Relaxed crystal structures

Ba2ZnHfO5 (Imma), relaxed in r2SCAN:
{"group": "Imma", "cell": {"a": 5.94, "b": 15.618, "c": 5.959}, "sites": [["Ba", "8h", 0, 0.1294, 0.4892], ["Zn", "4e", 0, 0.25, 0.0416], ["Hf", "4a", 0, 0, 0], ["O", "4c", 0.25, 0.25, 0.25], ["O", "8g", 0.25, 0.0141, 0.25], ["O", "8h", 0, 0.1315, 0.9349]]}

Ba2CdHfO5 (Ima2), relaxed in r2SCAN:
{"group": "Ima2", "cell": {"a": 17.019, "b": 5.962, "c": 5.933}, "sites": [["Ba", "8c", 0.1151, 0.0078, 0], ["Hf", "4a", 0, 0, 0.4958], ["Cd", "4b", 0.25, 0.5554, 0.0223], ["O", "4b", 0.25, 0.6034, 0.3863], ["O", "8c", 0.0063, 0.7459, 0.2482], ["O", "8c", 0.1227, 0.0318, 0.4825]]}

Ba2CeCdO5 (Ima2), relaxed in r2SCAN:
{"group": "Ima2", "cell": {"a": 16.762, "b": 6.39, "c": 6.201}, "sites": [["Ba", "8c", 0.1205, 0.0124, 0], ["Ce", "4a", 0, 0, 0.4897], ["Cd", "4b", 0.25, 0.5568, 0.0181], ["O", "4b", 0.25, 0.6316, 0.3654], ["O", "8c", 0.0184, 0.7424, 0.2453], ["O", "8c", 0.131, 0.0741, 0.4617]]}

Sr2MgHfO5 (Ima2), relaxed in r2SCAN:
{"group": "Ima2", "cell": {"a": 15.343, "b": 5.932, "c": 5.778}, "sites": [["Sr", "8c", 0.1192, 0.0173, 0], ["Hf", "4a", 0, 0, 0.4901], ["Mg", "4b", 0.25, 0.5728, 0.0271], ["O", "4b", 0.25, 0.6412, 0.3579], ["O", "8c", 0.0152, 0.7446, 0.2418], ["O", "8c", 0.1339, 0.0654, 0.4659]]}

LiSr2TaO5 (Ima2), relaxed in BEEF-vdW:
{"group": "Ima2", "cell": {"a": 15.685, "b": 5.605, "c": 5.746}, "sites": [["Sr", "8c", 0.1397, -0.0364, 0], ["Ta", "4a", 0, 0, 0.4943], ["Li", "4b", 0.25, 0.5412, -0.0109], ["O", "4b", 0.25, 0.7361, 0.2483], ["O", "8c", 0.0236, 0.7462, 0.2364], ["O", "8c", 0.1215, 0.0839, 0.4725]]}

Ba2CdSnO5 (Ima2), relaxed in r2SCAN:
{"group": "Ima2", "cell": {"a": 17.068, "b": 5.932, "c": 5.904}, "sites": [["Ba", "8c", 0.113, 0.0089, 0], ["Sn", "4a", 0, 0, 0.4958], ["Cd", "4b", 0.25, 0.5641, 0.0286], ["O", "4b", 0.25, 0.5949, 0.3936], ["O", "8c", 0.0058, 0.7459, 0.2491], ["O", "8c", 0.1215, 0.0274, 0.4861]]}

Ba2CdZrO5 (Ima2), relaxed in r2SCAN:
{"group": "Ima2", "cell": {"a": 16.97, "b": 6.013, "c": 5.969}, "sites": [["Ba", "8c", 0.1154, 0.0086, 0], ["Zr", "4a", 0, 0, 0.4957], ["Cd", "4b", 0.25, 0.5557, 0.0223], ["O", "4b", 0.25, 0.6069, 0.3843], ["O", "8c", 0.0074, 0.7454, 0.2479], ["O", "8c", 0.1236, 0.0366, 0.4807]]}

Sr2ZnTiO5 (Ima2), relaxed in r2SCAN:
{"group": "Ima2", "cell": {"a": 15.365, "b": 5.663, "c": 5.589}, "sites": [["Sr", "8c", 0.115, 0.0124, 0], ["Ti", "4a", 0, 0, 0.5013], ["Zn", "4b", 0.25, 0.5703, 0.0218], ["O", "4b", 0.25, 0.6243, 0.363], ["O", "8c", 0.0091, 0.7429, 0.235], ["O", "8c", 0.1271, 0.0435, 0.4689]]}

Ba2CdHfO5 (Pnma), relaxed in r2SCAN:
{"group": "Pnma", "cell": {"a": 5.931, "b": 17.046, "c": 5.96}, "sites": [["Ba", "8d", 0.4958, 0.115, 0.008], ["Hf", "4a", 0, 0, 0], ["Cd", "4c", 0.97, 0.25, 0.9442], ["O", "4c", 0.6055, 0.25, 0.8971], ["O", "8d", 0.2486, 0.9938, 0.2514], ["O", "8d", 0.0085, 0.1226, 0.0312]]}

Ba2CdHfO5 (Pmm2), relaxed in r2SCAN:
{"group": "Pmm2", "cell": {"a": 4.167, "b": 8.601, "c": 4.162}, "sites": [["Ba", "2h", 0.5, 0.2324, 0.5], ["Hf", "1a", 0, 0, 0.01], ["Cd", "1b", 0, 0.5, -0.0574], ["O", "1c", 0.5, 0, -0.0043], ["O", "1a", 0, 0, 0.5124], ["O", "2g", 0, 0.2436, 0.037], ["O", "1d", 0.5, 0.5, 0.7599]]}

Ba2CdHfO5 (Pmma), relaxed in r2SCAN:
{"group": "Pmma", "cell": {"a": 8.329, "b": 8.674, "c": 4.12}, "sites": [["Ba", "4k", 0.25, 0.2347, 0.49], ["Hf", "2a", 0, 0, 0], ["Cd", "2b", 0, 0.5, 0], ["O", "2c", 0, 0, 0.5], ["O", "2e", 0.25, 0, 0.0081], ["O", "4g", 0, 0.2413, 0], ["O", "2f", 0.25, 0.5, 0.1877]]}
